Relaxed structures: Fm-3m Al(110) on Pnma SrTa2O6(100)

4 cells of Al(110) on 1 of SrTa2O6(100), with [1-10] along [001]; the film is strained by −0.3% and −4.2% in the plane and +2.7% along its normal. The learned potential PET-MAD placed the film on the substrate, for up to three pairs of terminations. DFT then relaxed up to 6 Å on each side of the interface, with the rest of the substrate held and the rest of the film rigid, and the same atoms of each slab alone.

The interface (Al36O48Sr8Ta16), relaxed in r2SCAN+rVV10:
108
Lattice="5.6083 0 0 0 7.6219 0 0 0 48" pbc="T T F"
O 3.246 0.171 6.561
O 3.256 3.652 6.564
Sr 4.843 1.908 6.954
O 1.987 5.719 8.008
Ta 2.438 3.85 8.153
Ta 2.435 7.589 8.152
O 0.524 0.361 8.534
O 2.75 1.909 8.518
O 0.526 3.454 8.533
O 3.594 4.256 9.626
O 3.592 7.184 9.626
Ta 5.375 0.009 10.29
Ta 5.375 3.795 10.291
O 0.252 5.718 10.284
O 4.867 1.907 10.461
Sr 2.585 5.718 11.491
O 1.221 0.266 11.589
O 1.223 3.549 11.588
O 4.384 4.075 12.126
O 4.384 7.357 12.126
Sr 3.018 1.905 12.296
O 0.789 5.716 13.29
Ta 0.212 3.841 13.429
Ta 0.212 7.592 13.429
O 5.426 1.905 13.477
O 2.023 0.383 14.202
O 2.023 3.428 14.202
O 4.827 4.194 15.022
O 4.827 7.239 15.022
O 2.621 5.716 15.746
Ta 3.016 0.03 15.795
Ta 3.016 3.781 15.795
O 3.594 1.905 15.934
Sr 0.214 5.716 16.928
O 1.58 0.264 17.097
O 1.58 3.547 17.097
O 4.028 4.075 17.628
O 4.028 7.357 17.628
Sr 5.394 1.905 17.798
O 2.015 5.716 18.792
Ta 2.592 3.841 18.931
Ta 2.592 7.592 18.931
O 2.987 1.905 18.979
O 0.781 0.383 19.704
O 0.781 3.428 19.704
O 3.586 4.194 20.524
O 3.586 7.239 20.524
O 0.183 5.716 21.249
Ta 5.396 0.03 21.297
Ta 5.396 3.781 21.297
O 4.819 1.905 21.436
Sr 2.59 5.716 22.43
O 1.224 0.264 22.6
O 1.224 3.547 22.6
O 4.384 4.081 23.133
O 4.384 7.352 23.133
Sr 3.02 1.905 23.288
O 5.452 1.905 24.447
Ta 0.205 3.832 24.434
O 0.783 5.716 24.359
Ta 0.205 7.602 24.434
O 2.051 0.351 25.213
O 2.051 3.459 25.213
O 4.823 4.108 26.025
O 4.823 7.325 26.025
Ta 2.996 0.084 26.826
Ta 2.996 3.727 26.826
O 2.878 5.716 26.928
O 3.546 1.905 27.051
Sr 0.234 5.716 27.622
O 1.595 0.158 28.092
O 1.595 3.653 28.093
Al 1.57 0.152 29.883
Al 1.57 3.66 29.883
Al 4.355 0.066 29.956
Al 4.355 3.746 29.956
Al 0.205 5.717 31.179
Al 2.922 5.717 31.202
Al 0.166 1.906 31.36
Al 2.953 1.906 31.373
Al 1.56 3.847 32.808
Al 4.371 3.861 32.764
Al 1.56 7.588 32.808
Al 4.37 7.573 32.764
Al 0.151 1.906 34.228
Al 2.981 1.906 34.226
Al 0.146 5.717 34.249
Al 2.984 5.717 34.239
Al 1.569 0.001 35.685
Al 4.373 0.001 35.685
Al 1.569 3.812 35.685
Al 4.373 3.812 35.685
Al 0.169 1.905 37.148
Al 2.973 1.905 37.148
Al 0.169 5.716 37.148
Al 2.973 5.716 37.148
Al 1.571 0.001 38.568
Al 4.375 0.001 38.568
Al 1.571 3.812 38.568
Al 4.375 3.812 38.568
Al 0.171 1.905 40.04
Al 2.975 1.905 40.04
Al 0.171 5.716 40.04
Al 2.975 5.716 40.04
Al 1.573 0 41.434
Al 4.378 0 41.434
Al 1.573 3.811 41.434
Al 4.378 3.811 41.434

The strained slab of Fm-3m Al(110) alone (Al36), relaxed in r2SCAN+rVV10:
36
Lattice="5.6083 0 0 0 7.6219 0 0 0 25.6" pbc="T T F"
Al 1.59 0 7.116
Al 4.394 0 7.116
Al 1.59 3.813 7.116
Al 4.394 3.813 7.116
Al 0.188 1.907 8.447
Al 2.992 1.907 8.447
Al 0.188 5.718 8.45
Al 2.992 5.718 8.45
Al 1.589 0.002 9.925
Al 4.394 0.002 9.925
Al 1.589 3.812 9.925
Al 4.394 3.812 9.925
Al 0.187 1.907 11.351
Al 2.991 1.907 11.351
Al 0.187 5.718 11.351
Al 2.991 5.718 11.351
Al 1.589 0.002 12.799
Al 4.393 0.002 12.799
Al 1.589 3.812 12.799
Al 4.393 3.812 12.799
Al 0.189 1.905 14.262
Al 2.993 1.905 14.262
Al 0.189 5.716 14.262
Al 2.993 5.716 14.262
Al 1.592 0.002 15.682
Al 4.396 0.002 15.682
Al 1.592 3.813 15.682
Al 4.396 3.813 15.682
Al 0.191 1.906 17.154
Al 2.995 1.906 17.154
Al 0.191 5.717 17.154
Al 2.995 5.717 17.154
Al 1.594 0.001 18.549
Al 4.398 0.001 18.549
Al 1.594 3.812 18.549
Al 4.398 3.812 18.549
